Computed properties of Fr2Cs3RbH6 (Cm)

This crystal was derived from FrK2H3 (P-3m1; itself a constructed crystal) by replacing 25% of the K by Rb in an ordered pattern, then replacing K by Cs.

How was it computed?
Our DFT code relaxed the cell in r2SCAN, with our DFT code's soft PAW datasets, plane waves to 500 eV, Gaussian smearing of 0.02 eV. That geometry also served for the hybrid HSE06 (VASP). A copy was also relaxed with PBEsol (our DFT code).

Computing times, on virtual CPUs of a shared AMD EPYC server
Method | k-points | One run
r2SCAN (our DFT code) | 6×4×6 | 3.6 min on 1 CPU
PBEsol (our DFT code) | 6×4×6 | 2.7 min on 1 CPU
r2SCAN+D3(BJ)-ATM+SOC (our DFT code) | 6×4×6 | 2.1 min on 6 CPUs
TASK (VASP) | 6×4×6 | not given
HSE06 (VASP) | 4×2×4 | not given
DD-PBE0 (our DFT code) | 4×2×4 | 2.3 min on 2 CPUs
One run is the wall time to compute the 12-atom cell from scratch, at fixed geometry with those k-points, plus any analysis of its bands, orbitals and charges, which differs between methods. One run of DD-PBE0 (our DFT code) leaves out the run for its permittivity.

Where are the atoms?
The crystal is monoclinic, Cm (No. 8), with a = 23.351 Å, b = 4.495 Å, c = 7.802 Å, β = 109.4°. Its sites are H 2a (0.2483, 0, 0.258), 2a (0.7453, 0, 0.736), 2a (0.4159, 0, 0.755), 2a (0.9127, 0, 0.240), 2a (0.5903, 0, 0.267), 2a (0.0873, 0, 0.744); Rb 2a (0.1678, 0, 0.501); Cs 2a (0.6676, 0, 0.001), 2a (0.8323, 0, 0.501), 2a (0.3298, 0, 0.995); Fr 2a (0.0027, 0, 0.004), 2a (0.4999, 0, 0.498).

What does the calculation predict?
Property | r2SCAN | HSE06 | PBEsol
Band gap (eV) | 2.57 | 3.13 | 1.94
Formation energy (eV/atom) | −0.237 | n/a | −0.169
Volume per atom (Å³) | 32.18 | n/a | 30.33
Mean static permittivity | 9.2 | n/a | 10.4

In r2SCAN the gap is direct; the valence edge is mainly H s. TASK in the program VASP disagrees on the band gap, giving 4.52 eV. The hybrid DD-PBE0 in our DFT code disagrees on the band gap, giving 4.41 eV.

What is known of its stability?
At 0 K, r2SCAN finds no imaginary vibration at the zone centre.